Relaxed structures from a DFT study of these cases:
- N on O's site with added F near the interface of amorphous SiO2 on amorphous InGaZnO4 (model 2)
- N on O's site near the interface of amorphous SiO2 on amorphous InGaZnO4 (model 2)

They can include metastable forms and reference structures, such as a clean host or a free molecule. Learned potentials proposed many of the starting structures, and made any amorphous part.

A periodic cell (Ga20In20NO149Si35Zn20, charge +1), relaxed in r2SCAN:
245
Lattice="11 0 0 0 11 0 0 0 26.7144" pbc="T T T"
In 8.489 5.832 0.104
O 3.606 9.037 0.123
Zn 9.08 1.187 0.244
O 7.057 1.468 0.175
O 7.341 3.956 0.491
Zn 10.829 3.53 0.593
O 6.711 6.911 0.63
O 6.811 9.499 0.824
Zn 5.909 0.17 0.891
O 9.794 10.542 0.954
Ga 2.609 10.466 1.08
Zn 2.674 7.522 1.175
O 9.767 7.793 1.19
O 3.922 6.195 1.649
O 4.259 0.125 1.766
Zn 2.48 2.46 1.773
O 1.557 9.122 1.839
O 9.649 2.428 1.89
O 1.118 3.961 2.012
O 9.083 5.36 2.126
O 1.652 0.778 2.16
In 8.527 9.24 2.154
Zn 10.603 0.645 2.447
In 5.724 6.648 2.449
Zn 10.645 6.599 2.403
In 7.94 3.5 2.558
O 1.467 6.772 2.928
O 3.647 3.322 2.963
In 2.819 5.189 3.156
O 7.427 7.75 3.261
O 6.632 2.104 3.431
Ga 4.632 10.385 3.44
O 6.754 5.025 3.484
O 9.007 10.801 3.519
Ga 1.834 8.479 3.642
In 0.008 3.406 3.678
O 3.762 8.785 3.683
O 6.412 10.306 3.782
Ga 8.341 6.113 3.94
Zn 1.893 0.543 4.173
Zn 4.824 2.433 4.151
O 4.608 6.243 4.308
O 9.965 6.911 4.331
Ga 7.46 0.748 4.37
O 0.256 1.496 4.361
O 9.244 4.104 4.481
O 3.798 0.64 4.57
O 1.037 9.745 4.733
O 1.455 4.532 4.997
Zn 7.09 8.735 5.008
Ga 5.821 5.108 5.205
Zn 10.063 10.999 5.218
O 2.365 7.413 5.311
Ga 4.192 7.728 5.371
O 7.169 6.623 5.572
O 8.662 1.376 5.669
O 4.479 3.775 5.691
In 0.073 6.095 5.851
O 5.338 9.055 6.062
O 8.384 9.729 6.115
O 6.141 1.086 6.247
Ga 2.69 3.873 6.277
O 7.017 4.242 6.397
In 4.399 0.038 6.542
In 9.037 3.261 6.476
N 1.589 7.421 6.554
Ga 1.07 9.338 6.645
O 2.541 2.124 6.891
O 0.09 10.959 6.896
O 4.453 6.697 7.003
O 9.551 5.309 7.088
Ga 7.767 5.873 7.194
O 2.762 9.924 7.246
Zn 7.777 0.466 7.297
Zn 6.061 2.784 7.256
Ga 0.86 1.47 7.515
O 10.823 2.981 7.65
Zn 5.792 7.955 7.688
Ga 8.848 8.929 7.672
O 2.178 4.833 7.843
O 10.626 8.544 7.879
Ga 2.956 6.534 8.077
O 7.703 7.563 8.109
O 7.958 2.28 8.188
O 4.501 0.581 8.648
Zn 0.374 4.524 8.718
Zn 3.266 2.263 8.781
O 5.199 3.205 8.917
O 8.12 10.145 8.927
O 7.248 5.226 8.953
O 1.569 1.14 9.214
In 3.402 9.804 9.214
O 2.211 7.787 9.343
O 5.15 8.668 9.326
Ga 0.355 7.797 9.403
O 10.535 6.149 9.526
O 4.165 5.989 9.68
Ga 5.598 4.8 9.758
Ga 8.528 2.546 9.891
Ga 8.719 5.788 9.944
O 9.894 1.364 10.214
Zn 9.515 10.509 10.261
In 5.279 1.435 10.415
In 6.846 8.928 10.469
Ga 0.621 1.873 10.581
O 9.107 4.125 10.68
O 10.897 9.086 10.701
O 3.551 2.569 10.759
O 0.954 3.721 10.78
O 7.225 2.002 11.135
O 8.111 7.091 11.113
O 3.24 10.581 11.096
Ga 3.895 7.021 11.198
O 5.845 10.653 11.411
Ga 2.67 3.873 11.606
O 5.98 4.806 11.589
O 8.418 9.724 11.757
In 1.436 10.026 11.86
Zn 10.518 4.581 11.989
O 5.455 7.861 11.988
O 0.79 1.024 12.197
O 3.076 5.611 12.2
O 2.794 8.2 12.191
O 10.872 6.391 12.449
In 9.65 8.072 12.38
Zn 6.947 3.409 12.545
In 7.355 0.346 12.687
In 6.812 6.355 12.776
In 4.335 9.706 12.768
Zn 1.511 7.013 13.124
O 2.518 3.399 13.386
O 0.361 8.945 13.485
O 6.117 2.015 13.597
O 8.04 4.687 13.575
O 10.343 3.498 13.691
O 8.951 0.722 13.869
In 0.912 2.093 13.944
O 8.275 7.45 13.902
O 2.451 10.415 13.863
In 3.466 5.024 14.25
O 5.642 10.601 14.168
O 5.296 6.154 14.369
Si 9.141 4.093 14.638
Si 1.162 9.828 14.625
Si 5.566 1.102 14.825
O 0.156 0.053 15.041
O 2.162 6.504 15.031
Si 9.499 10.977 15.161
O 4.07 1.528 15.263
O 8.972 9.467 15.284
Si 8.185 8.076 15.397
O 8.338 3.007 15.516
O 4.04 8.185 15.568
O 9.797 5.097 15.747
Si 5.316 7.185 15.656
O 6.595 8.137 15.711
O 1.604 2.539 15.769
O 1.487 8.923 15.907
O 6.542 1.213 16.122
Si 2.551 7.721 16.068
Si 3.125 2.446 16.184
O 3.88 3.993 16.166
O 9.128 0.72 16.535
Si 7.971 1.843 16.567
O 8.829 7.279 16.624
O 5.154 6.197 16.928
Si 9.379 5.851 17.129
Si 4.681 4.742 17.443
O 2.635 7.412 17.634
O 3.163 1.975 17.705
O 5.932 3.862 17.874
O 8.232 5.051 17.93
O 7.991 2.401 18.074
O 10.572 6.137 18.175
O 0.752 0.789 18.399
Si 7.406 3.819 18.561
O 3.668 4.848 18.666
Si 2.011 1.775 18.817
Si 2.608 7.894 19.189
O 9.861 9.777 19.234
O 1.398 3.191 19.284
O 3.017 9.44 19.405
Si 10.865 0.038 19.551
Si 10.877 6.543 19.727
O 1.144 7.537 19.74
O 2.889 1.066 19.977
O 3.655 7.04 20.054
O 7.387 3.871 20.163
Si 3.823 5.449 20.177
O 9.964 1.135 20.355
O 9.703 7.426 20.426
O 0.16 5.16 20.539
Si 2.573 10.571 20.497
Si 9.296 8.988 20.586
O 0.977 10.456 20.588
Si 1.28 3.99 20.69
O 5.289 5.252 20.744
O 7.705 9.053 20.94
O 2.689 4.717 21.051
Si 6.514 4.455 21.401
Si 9.414 0.586 21.788
O 1.008 2.858 21.81
O 9.838 9.973 21.816
O 7.79 0.546 21.864
O 3.208 10.439 21.946
Si 7.253 10.022 22.195
O 5.88 3.246 22.255
O 7.369 5.473 22.279
O 5.665 9.878 22.303
O 10.062 1.494 22.952
Si 4.405 10.603 22.995
Si 0.483 2.243 23.2
O 8.864 7.415 23.335
O 4.872 1.1 23.363
O 9.666 4.988 23.394
Si 8.313 5.891 23.522
Si 5.326 2.618 23.615
O 7.872 9.746 23.675
O 1.409 1.197 24.047
O 3.983 3.36 24.198
O 0.999 5.979 24.236
O 0.489 3.452 24.256
Si 8.917 8.69 24.334
O 3.873 9.919 24.349
Si 10.822 4.887 24.492
O 6.494 2.789 24.742
O 3.278 7.327 24.778
O 10.356 9.204 24.78
O 7.636 5.66 24.939
O 5.632 8.357 25.349
Si 4.042 8.656 25.329
Si 2.104 6.362 25.352
Si 1.257 1.254 25.673
Si 3.509 3.518 25.733
O 8.212 8.225 25.747
O 2.774 4.947 25.914
O 10.304 4.921 26.05
O 10.846 1.827 26.239
O 2.449 2.329 26.271
O 1.567 10.781 26.271
Si 6.433 2.923 26.361
O 1.337 7.176 26.523
Si 6.77 8.268 26.46
O 4.826 3.197 26.673
In 0.045 9.018 26.71

A periodic cell (Ga20In20NO149Si35Zn20, charge +1), relaxed in r2SCAN:
245
Lattice="11 0 0 0 11 0 0 0 26.7144" pbc="T T T"
In 8.444 5.866 0.099
O 3.565 9.081 0.119
Zn 9.02 1.222 0.229
O 6.996 1.501 0.182
O 7.279 3.994 0.489
Zn 10.761 3.565 0.577
O 6.672 6.945 0.63
O 6.769 9.531 0.829
Zn 5.858 0.196 0.907
O 9.737 10.582 0.944
Ga 2.551 10.519 1.053
Zn 2.634 7.572 1.166
O 9.719 7.827 1.18
O 3.891 6.24 1.634
Zn 2.407 2.537 1.722
O 4.19 0.173 1.758
O 1.479 9.176 1.785
O 9.591 2.478 1.869
O 1.058 4.049 1.989
O 1.58 0.851 2.112
O 9.036 5.389 2.12
In 8.491 9.274 2.159
Zn 10.548 0.72 2.418
Zn 10.609 6.634 2.381
In 5.681 6.691 2.456
In 7.867 3.536 2.551
O 1.439 6.837 2.918
O 3.544 3.335 2.994
In 2.778 5.235 3.119
O 7.39 7.764 3.252
O 6.59 2.119 3.429
Ga 4.548 10.419 3.428
O 6.662 5.068 3.492
O 8.973 10.848 3.518
Ga 1.733 8.572 3.599
In 10.934 3.564 3.667
O 3.643 8.84 3.666
O 6.332 10.333 3.75
Ga 8.323 6.117 3.968
Zn 1.881 0.736 4.101
Zn 4.798 2.485 4.137
O 4.481 6.301 4.339
O 9.961 6.933 4.304
Ga 7.413 0.748 4.374
O 0.24 1.669 4.358
O 9.113 4.148 4.438
O 3.762 0.697 4.571
O 0.963 9.964 4.582
Zn 6.907 8.719 4.947
O 1.42 4.673 4.993
Zn 10.1 0.138 5.168
Ga 5.763 5.19 5.221
O 2.007 7.741 5.449
Ga 3.873 7.74 5.382
O 8.638 1.412 5.649
O 7.165 6.641 5.575
O 4.448 3.824 5.697
In 0.23 6.399 5.835
O 5.165 9.013 6.003
O 8.139 9.795 6.05
O 6.112 1.128 6.206
Ga 2.647 3.937 6.242
In 8.997 3.307 6.432
O 6.974 4.297 6.419
Ga 1.176 9.442 6.419
In 4.405 0.038 6.514
O 2.507 2.216 6.933
O 0.08 10.958 6.876
O 9.597 5.36 7.032
O 4.297 6.672 6.982
Zn 6.029 2.812 7.221
Ga 7.782 5.886 7.222
O 2.77 9.933 7.229
Zn 7.751 0.538 7.283
N 0.305 8 7.349
Ga 0.838 1.473 7.526
O 10.771 2.96 7.593
Zn 5.6 7.967 7.634
Ga 8.457 8.946 7.58
O 2.045 5.018 7.715
O 7.43 7.541 8.119
O 10.104 8.437 8.12
O 7.967 2.303 8.178
Zn 0.172 4.639 8.406
Ga 3.189 6.313 8.374
O 4.519 0.539 8.63
Zn 3.279 2.199 8.803
O 5.251 3.16 8.927
O 7.982 10.168 8.917
O 7.389 5.147 8.987
O 1.581 1.115 9.204
In 3.385 9.787 9.209
Ga 0.484 7.679 9.324
O 2.374 7.634 9.446
O 5.075 8.589 9.357
O 10.603 6.066 9.587
Ga 5.78 4.672 9.828
O 4.325 5.841 9.779
Ga 8.586 2.466 9.883
Ga 8.817 5.684 10.041
O 9.937 1.25 10.132
Zn 9.56 10.372 10.118
In 5.339 1.367 10.403
In 6.83 8.841 10.447
Ga 0.629 1.82 10.598
O 0.011 9.007 10.614
O 3.621 2.501 10.759
O 9.166 4.01 10.754
O 1.018 3.611 10.926
O 7.28 1.924 11.128
O 8.152 7.015 11.127
O 3.252 10.532 11.097
Ga 3.923 6.989 11.236
O 5.865 10.578 11.41
O 6.093 4.707 11.646
Ga 2.739 3.778 11.652
O 8.474 9.654 11.674
In 1.45 9.971 11.854
Zn 10.615 4.508 12.033
O 5.505 7.793 11.986
O 0.782 0.95 12.207
O 3.113 5.55 12.207
In 9.697 8.023 12.342
O 2.841 8.156 12.259
O 10.902 6.337 12.486
Zn 7.082 3.32 12.59
In 7.406 0.252 12.658
In 6.874 6.297 12.805
In 4.354 9.671 12.785
Zn 1.54 6.961 13.154
O 2.651 3.31 13.432
O 0.381 8.916 13.47
O 6.184 1.94 13.594
O 8.124 4.643 13.616
O 10.415 3.428 13.741
O 8.956 0.637 13.888
In 0.997 2.026 13.945
O 8.317 7.443 13.893
O 2.473 10.398 13.866
O 5.683 10.538 14.169
In 3.529 4.984 14.261
O 5.345 6.126 14.373
Si 1.185 9.793 14.617
Si 9.219 4.039 14.68
Si 5.628 1.039 14.828
O 0.187 0.015 15.048
O 2.208 6.449 15.049
Si 9.534 10.926 15.185
O 4.14 1.47 15.29
O 9.038 9.41 15.346
Si 8.218 8.037 15.401
O 8.388 2.968 15.554
O 4.07 8.154 15.562
Si 5.354 7.164 15.655
O 6.625 8.126 15.696
O 1.667 2.479 15.776
O 9.878 5.042 15.787
O 1.507 8.87 15.885
O 6.601 1.147 16.126
Si 2.584 7.684 16.068
Si 3.189 2.403 16.191
O 3.947 3.95 16.167
O 9.182 0.684 16.557
Si 8.014 1.794 16.591
O 8.808 7.194 16.621
O 5.198 6.174 16.926
Si 9.421 5.804 17.15
Si 4.724 4.719 17.445
O 2.668 7.412 17.64
O 3.205 1.968 17.725
O 5.971 3.85 17.905
O 8.309 4.978 17.97
O 8 2.34 18.103
O 10.604 6.162 18.183
O 0.765 0.801 18.386
Si 7.444 3.77 18.591
O 3.681 4.848 18.641
Si 2.024 1.785 18.812
Si 2.631 7.904 19.19
O 9.849 9.796 19.221
O 1.408 3.205 19.269
O 3.04 9.452 19.406
Si 10.866 0.05 19.529
Si 10.898 6.572 19.734
O 1.164 7.564 19.743
O 2.877 1.078 19.993
O 3.672 7.042 20.052
O 7.42 3.831 20.194
Si 3.842 5.449 20.15
O 9.974 1.155 20.331
O 9.719 7.452 20.431
O 0.185 5.187 20.541
Si 2.566 10.576 20.493
Si 9.294 9.011 20.579
O 0.97 10.446 20.562
Si 1.296 4.007 20.674
O 5.319 5.245 20.682
O 7.7 9.07 20.931
O 2.715 4.715 21.034
Si 6.518 4.456 21.392
O 7.777 0.573 21.825
Si 9.403 0.617 21.76
O 1.007 2.883 21.797
O 9.828 10.005 21.804
O 3.181 10.441 21.95
Si 7.238 10.053 22.172
O 5.85 3.274 22.256
O 7.342 5.498 22.271
O 5.649 9.914 22.282
O 10.034 1.539 22.923
Si 4.387 10.627 22.984
Si 0.455 2.283 23.18
O 4.84 1.13 23.347
O 8.821 7.451 23.33
O 9.632 5.027 23.381
Si 8.278 5.925 23.515
Si 5.287 2.647 23.61
O 7.848 9.792 23.659
O 1.372 1.236 24.032
O 3.94 3.386 24.186
O 0.455 3.492 24.237
O 0.961 6.019 24.226
Si 8.879 8.727 24.326
O 3.861 9.959 24.348
Si 10.787 4.925 24.478
O 6.446 2.819 24.745
O 3.235 7.372 24.772
O 10.32 9.235 24.772
O 7.6 5.692 24.932
Si 2.063 6.404 25.343
Si 4.007 8.694 25.326
O 5.593 8.382 25.352
Si 1.204 1.296 25.654
Si 3.462 3.557 25.716
O 8.169 8.269 25.741
O 2.739 4.989 25.901
O 10.262 4.96 26.035
O 10.79 1.863 26.22
O 1.522 10.824 26.242
O 2.39 2.379 26.259
Si 6.377 2.955 26.363
O 1.296 7.206 26.52
Si 6.732 8.303 26.462
O 4.769 3.231 26.67
In 10.996 9.056 26.703

A periodic cell (Ga20In20NO149Si35Zn20, net moment 1 μB), relaxed in r2SCAN:
245
Lattice="11 0 0 0 11 0 0 0 26.7144" pbc="T T T"
In 0.004 9.043 0.044
In 8.425 5.813 0.084
O 3.531 9.056 0.148
O 7.021 1.468 0.176
Zn 9.051 1.175 0.257
O 7.269 3.968 0.525
Zn 10.766 3.524 0.577
O 6.721 6.925 0.726
O 6.817 9.503 0.894
Zn 5.927 0.196 1.013
O 9.759 10.551 1
Ga 2.559 10.513 1.108
Zn 2.672 7.561 1.227
O 9.729 7.808 1.245
O 3.975 6.239 1.646
Zn 2.412 2.509 1.72
O 4.242 0.068 1.789
O 9.597 2.436 1.824
O 1.442 9.17 1.806
O 1.077 4.048 1.967
O 9.107 5.331 2.075
O 1.642 0.834 2.168
Zn 10.724 6.583 2.312
In 8.501 9.231 2.258
Zn 10.594 0.685 2.464
In 7.899 3.449 2.57
In 5.727 6.667 2.569
O 3.61 3.321 2.907
O 1.504 6.819 2.921
In 2.856 5.215 3.124
O 6.63 2 3.352
O 7.482 7.653 3.428
Ga 4.58 10.282 3.461
O 6.769 5.075 3.613
Ga 1.659 8.591 3.626
O 8.96 10.796 3.562
In 0.018 3.542 3.672
O 3.57 8.759 3.659
O 6.384 10.212 3.737
Ga 8.502 5.992 3.812
Zn 4.844 2.395 4.019
Zn 1.924 0.825 4.305
O 0.164 1.614 4.256
O 10.075 6.801 4.345
Ga 7.379 0.679 4.444
O 9.167 4.089 4.389
O 4.455 6.25 4.371
O 3.868 0.636 4.499
O 0.937 10.011 4.623
O 1.556 4.576 4.982
Zn 6.92 8.7 5.09
Zn 10.089 0.084 5.175
Ga 5.745 5.155 5.311
Ga 3.764 7.716 5.414
O 1.841 7.777 5.471
O 4.571 3.653 5.577
O 8.649 1.361 5.66
In 0.347 6.232 5.879
O 5.058 9.024 5.93
Ga 2.773 3.608 6.112
O 6.702 6.754 6.055
O 6.181 0.989 6.216
O 8.26 9.611 6.168
O 2.328 1.81 6.292
In 9.039 3.26 6.421
O 7.054 4.238 6.384
In 4.332 0.067 6.512
Ga 1.115 9.457 6.458
O 10.997 10.996 6.931
O 9.575 5.341 6.99
O 4.077 6.661 6.974
O 2.726 9.871 7.232
Zn 7.845 0.388 7.316
Zn 6.155 2.715 7.253
Ga 7.776 5.838 7.279
Ga 0.858 1.527 7.446
O 10.86 3.074 7.516
Zn 5.643 7.769 7.451
N 10.895 8.528 7.645
Ga 8.999 8.843 7.646
O 1.197 6.19 7.823
O 2.807 4.109 7.878
O 8.017 2.251 8.151
Ga 3.015 5.965 8.269
O 8.167 7.384 8.386
Zn 10.994 4.733 8.532
O 4.406 0.606 8.587
Zn 3.289 2.489 8.866
O 8.267 10.103 8.868
O 5.366 3.073 8.972
O 7.144 5.237 8.983
O 5.371 8.703 9.034
O 1.634 1.373 9.112
In 3.523 9.689 9.152
Ga 0.58 7.674 9.253
O 2.473 7.739 9.596
O 4.147 5.785 9.767
O 10.498 6.241 9.77
Ga 8.535 2.57 9.875
Ga 5.623 4.66 9.871
Ga 8.642 5.983 9.868
O 9.933 1.394 10.144
Zn 9.64 10.507 10.206
In 5.274 1.365 10.383
In 6.925 8.898 10.357
Ga 0.639 1.94 10.537
O 9.092 4.207 10.539
O 10.992 9.056 10.58
O 3.663 2.628 10.835
O 0.977 3.733 10.902
O 3.29 10.517 11.022
O 7.256 1.995 11.131
Ga 3.668 7.059 11.129
O 8.017 7.124 11.18
O 5.893 10.594 11.333
Ga 2.684 3.87 11.67
O 5.953 4.757 11.687
O 8.489 9.748 11.677
O 5.329 7.845 11.824
In 1.457 10.005 11.801
Zn 10.482 4.664 11.881
O 0.834 1.024 12.122
O 2.977 5.644 12.22
In 9.649 8.079 12.328
O 2.732 8.224 12.345
In 7.385 0.325 12.616
Zn 6.983 3.388 12.585
O 10.778 6.382 12.645
In 4.342 9.668 12.723
In 6.734 6.396 12.757
Zn 1.433 7.039 13.21
O 2.598 3.393 13.453
O 0.314 9.011 13.461
O 6.132 1.966 13.567
O 10.33 3.488 13.646
O 8.04 4.724 13.585
O 2.436 10.485 13.83
O 8.916 0.698 13.875
In 0.921 2.106 13.881
O 8.18 7.551 13.869
O 5.636 10.561 14.125
In 3.463 5.087 14.248
O 5.273 6.24 14.378
Si 9.155 4.096 14.61
Si 1.153 9.88 14.579
Si 5.577 1.059 14.792
O 0.147 0.094 15.026
O 2.158 6.526 15.09
Si 9.5 10.982 15.164
O 4.099 1.507 15.268
Si 8.161 8.101 15.39
O 8.987 9.474 15.355
O 8.321 3.023 15.494
O 4.029 8.242 15.621
O 1.598 2.49 15.74
Si 5.3 7.239 15.688
O 9.835 5.054 15.756
O 6.586 8.175 15.787
O 1.474 8.97 15.868
O 6.561 1.171 16.088
Si 3.122 2.434 16.143
Si 2.531 7.775 16.082
O 3.869 3.993 16.151
O 9.148 0.752 16.533
Si 7.967 1.847 16.533
O 8.816 7.239 16.57
O 5.114 6.213 16.931
Si 9.385 5.837 17.106
Si 4.653 4.747 17.423
O 3.147 1.986 17.682
O 2.586 7.478 17.655
O 5.914 3.889 17.869
O 8.246 5.043 17.933
O 7.954 2.399 18.049
O 10.557 6.171 18.171
O 0.737 0.791 18.404
Si 7.392 3.821 18.54
O 3.639 4.853 18.651
Si 2 1.785 18.791
Si 2.582 7.916 19.214
O 1.374 3.197 19.264
O 9.856 9.781 19.255
O 2.997 9.457 19.459
Si 10.848 0.055 19.56
Si 10.854 6.556 19.726
O 1.124 7.546 19.779
O 2.877 1.09 19.967
O 7.366 3.866 20.148
O 3.639 7.044 20.051
Si 3.798 5.451 20.159
O 9.927 1.143 20.355
O 9.682 7.432 20.442
O 0.129 5.162 20.526
Si 2.554 10.61 20.522
Si 9.283 8.996 20.604
O 0.957 10.502 20.619
Si 1.253 3.995 20.667
O 5.258 5.238 20.738
O 2.659 4.725 21.035
O 7.69 9.06 20.961
Si 6.494 4.45 21.384
Si 9.39 0.598 21.794
O 0.981 2.864 21.79
O 9.817 9.986 21.835
O 7.767 0.551 21.887
O 3.189 10.498 21.974
Si 7.234 10.026 22.216
O 5.876 3.244 22.258
O 7.345 5.479 22.259
O 5.644 9.886 22.313
O 10.035 1.519 22.95
Si 4.394 10.616 23.02
Si 0.46 2.264 23.187
O 4.875 1.107 23.398
O 9.637 5.007 23.388
O 8.819 7.421 23.354
Si 8.273 5.893 23.515
Si 5.319 2.633 23.624
O 7.84 9.749 23.703
O 1.386 1.215 24.028
O 3.97 3.378 24.187
O 0.475 3.483 24.232
O 0.964 6.01 24.267
Si 8.875 8.685 24.369
O 3.873 9.915 24.368
Si 10.792 4.908 24.487
O 6.479 2.816 24.755
O 3.237 7.347 24.812
O 10.314 9.193 24.822
O 7.577 5.645 24.922
Si 2.07 6.377 25.392
O 5.593 8.351 25.444
Si 4.007 8.668 25.374
Si 1.223 1.265 25.655
Si 3.48 3.528 25.72
O 8.168 8.201 25.775
O 2.757 4.957 25.918
O 10.251 4.927 26.037
O 10.804 1.834 26.197
O 2.406 2.353 26.245
O 1.542 10.806 26.266
Si 6.394 2.919 26.375
Si 6.75 8.274 26.538
O 1.308 7.157 26.586
O 4.784 3.186 26.668

A periodic cell (Ga20In20NO149Si35Zn20, charge +3), relaxed in r2SCAN:
245
Lattice="11 0 0 0 11 0 0 0 26.7144" pbc="T T T"
O 4.698 3.132 0.035
In 10.864 9.119 0.031
O 1.183 6.935 0.094
Zn 8.889 1.253 0.158
O 3.528 9.143 0.161
O 6.89 1.37 0.287
Zn 10.75 3.493 0.621
O 7.234 3.84 0.582
O 6.614 6.826 0.67
O 6.701 9.429 0.81
O 9.561 10.61 0.85
Zn 5.766 0.061 1.062
Zn 2.678 7.678 1.173
Ga 2.472 10.521 1.166
O 9.783 7.985 1.41
Zn 2.481 2.468 1.723
O 3.797 6.28 1.676
Zn 10.876 6.419 1.673
O 1.423 9.127 1.838
O 4.077 0.124 1.903
O 9.64 2.435 1.938
O 9.083 5.441 1.934
O 1.077 3.98 2
In 8.388 9.355 2.183
Zn 10.454 0.61 2.288
O 1.436 0.873 2.307
In 5.606 6.694 2.502
In 8.011 3.575 2.693
O 3.583 3.323 2.975
In 2.751 5.208 3.135
O 1.158 6.693 3.161
O 7.26 7.864 3.258
O 6.645 2.254 3.529
Ga 8.461 6.384 3.47
O 8.977 10.92 3.475
O 6.856 5.257 3.558
Ga 1.469 8.499 3.636
Ga 4.507 10.334 3.589
O 6.34 10.416 3.623
In 0.185 3.161 3.713
O 3.381 8.849 3.795
Zn 4.815 2.515 4.169
Zn 1.875 0.624 4.27
O 9.485 4.11 4.343
O 4.447 6.344 4.347
Ga 7.362 0.817 4.444
O 9.645 7.227 4.505
O 3.776 0.705 4.619
O 0.778 9.91 4.683
O 1.585 4.546 4.936
Zn 6.972 8.776 5.022
O 0.474 1.642 5.074
Zn 9.996 10.909 5.205
Ga 5.841 5.315 5.256
In 0.12 6.091 5.272
Ga 3.755 7.799 5.417
O 1.714 7.644 5.6
O 8.704 1.349 5.665
O 4.603 3.909 5.689
O 5.139 9.126 5.832
O 8.408 9.671 6.006
O 6.73 6.863 6.05
O 6.199 1.113 6.183
O 7.192 4.333 6.241
In 9.111 3.293 6.33
Ga 2.82 3.98 6.267
Ga 1.204 9.285 6.451
In 4.418 0.111 6.567
O 2.707 2.219 6.822
O 9.743 5.412 6.826
O 4.099 6.844 6.992
O 2.814 9.8 7.134
O 0.136 10.982 7.124
Zn 6.183 2.908 7.171
Ga 7.928 5.91 7.151
Ga 0.953 1.691 7.298
Zn 7.809 0.554 7.352
Zn 5.727 7.886 7.439
O 10.801 3.069 7.542
Ga 8.914 8.914 7.575
O 10.828 8.854 7.75
O 2.147 4.923 7.761
O 7.999 2.393 8.128
Zn 0.194 4.792 8.256
O 8.211 7.424 8.303
Ga 3.118 6.341 8.413
N 0.133 10.176 8.393
O 4.464 0.543 8.615
O 8.12 10.164 8.748
Zn 3.313 2.338 8.796
O 5.216 3.229 8.793
O 7.286 5.227 8.868
O 1.578 1.462 9.079
O 5.32 8.68 9.083
In 3.437 9.675 9.147
O 10.57 6.245 9.331
O 2.267 7.67 9.401
Ga 5.735 4.712 9.768
O 4.321 5.947 9.773
Ga 8.739 6.002 9.807
Ga 8.56 2.699 9.852
Zn 9.731 10.576 9.917
O 9.884 1.488 10.215
Ga 0.636 7.393 10.235
In 6.952 8.962 10.349
In 5.311 1.388 10.363
Ga 0.612 2.018 10.505
O 9.133 4.306 10.597
O 3.718 2.641 10.762
O 0.043 9.07 10.793
O 1.053 3.78 10.922
O 3.322 10.555 10.988
O 7.224 2.099 11.053
O 8.206 7.183 11.132
O 5.933 10.64 11.334
Ga 4.061 6.936 11.358
O 8.547 9.865 11.537
O 6.056 4.856 11.584
Ga 2.754 3.827 11.684
In 1.518 10.152 11.847
Zn 10.572 4.673 11.884
O 5.591 7.885 11.93
O 0.169 6.604 11.981
O 0.867 1.116 12.111
O 2.924 8.201 12.179
O 3.143 5.587 12.26
In 9.695 8.285 12.373
In 7.474 0.416 12.555
Zn 6.931 3.433 12.566
In 4.431 9.716 12.707
In 6.948 6.39 12.764
Zn 1.608 7.127 13.21
O 6.169 1.977 13.539
O 2.658 3.357 13.453
O 0.464 8.891 13.537
O 10.43 3.655 13.633
O 8.071 4.709 13.567
O 9.042 0.708 13.8
O 2.514 10.439 13.791
In 0.935 2.159 13.884
O 8.472 7.437 13.883
O 5.715 10.572 14.109
In 3.526 5.026 14.304
O 5.354 6.17 14.311
Si 9.193 4.128 14.614
Si 1.259 9.855 14.62
Si 5.629 1.063 14.782
O 0.228 0.067 14.979
O 2.215 6.552 15.039
Si 9.577 10.984 15.112
O 9.052 9.473 15.239
O 4.141 1.479 15.262
O 8.429 2.974 15.427
Si 8.299 8.069 15.386
Si 5.398 7.157 15.632
O 6.699 8.081 15.636
O 4.138 8.178 15.598
O 1.628 2.473 15.733
O 9.808 5.107 15.762
O 1.633 9.005 15.923
O 6.627 1.192 16.057
Si 2.64 7.757 16.097
Si 3.151 2.386 16.153
O 3.904 3.943 16.153
O 9.208 0.72 16.486
Si 8.046 1.835 16.504
O 8.913 7.301 16.643
O 5.208 6.135 16.875
Si 9.389 5.845 17.157
Si 4.702 4.699 17.425
O 3.14 1.931 17.682
O 2.676 7.412 17.652
O 5.936 3.805 17.872
O 8.204 5.062 17.928
O 8.06 2.408 18.002
O 10.572 6.087 18.218
O 0.714 0.752 18.399
Si 7.421 3.782 18.533
O 3.657 4.833 18.617
Si 1.983 1.736 18.791
Si 2.626 7.856 19.22
O 1.364 3.15 19.271
O 9.828 9.741 19.261
O 3.021 9.401 19.457
Si 10.832 0.007 19.558
Si 10.883 6.505 19.762
O 1.161 7.482 19.759
O 2.859 1.038 19.962
O 7.383 3.746 20.139
Si 3.809 5.388 20.144
O 3.672 6.985 20.073
O 9.921 1.092 20.373
O 9.717 7.393 20.47
Si 2.543 10.553 20.504
O 0.147 5.119 20.58
Si 9.283 8.948 20.613
O 0.946 10.428 20.595
Si 1.263 3.941 20.678
O 5.266 5.117 20.695
O 2.679 4.655 21.024
O 7.688 8.992 20.975
Si 6.508 4.366 21.353
Si 9.377 0.543 21.805
O 0.999 2.814 21.817
O 7.754 0.485 21.924
O 9.808 9.934 21.856
O 3.159 10.459 21.969
O 7.378 5.459 22.13
Si 7.213 9.957 22.216
O 5.923 3.225 22.338
O 5.621 9.826 22.317
O 10.017 1.475 22.965
Si 4.37 10.571 22.997
Si 0.442 2.214 23.191
O 4.858 1.055 23.4
O 9.571 4.883 23.414
Si 8.231 5.814 23.436
O 8.84 7.319 23.361
Si 5.308 2.571 23.654
O 7.791 9.639 23.717
O 1.334 1.156 24.08
O 3.943 3.302 24.231
O 0.47 3.43 24.262
O 3.816 9.873 24.348
O 0.852 5.98 24.381
Si 8.84 8.588 24.355
Si 10.722 4.822 24.509
O 6.418 2.71 24.85
O 7.413 5.551 24.784
O 10.276 9.118 24.811
O 3.049 7.353 24.996
O 5.501 8.239 25.407
Si 3.94 8.66 25.375
Si 1.958 6.276 25.512
Si 1.13 1.249 25.685
Si 3.429 3.452 25.744
O 8.133 8.067 25.774
O 2.693 4.871 25.963
O 10.148 4.843 26.062
O 10.713 1.831 26.23
O 2.349 2.279 26.312
O 1.403 10.8 26.377
Si 6.295 2.814 26.46
Si 6.68 8.181 26.478
In 8.211 5.619 26.643
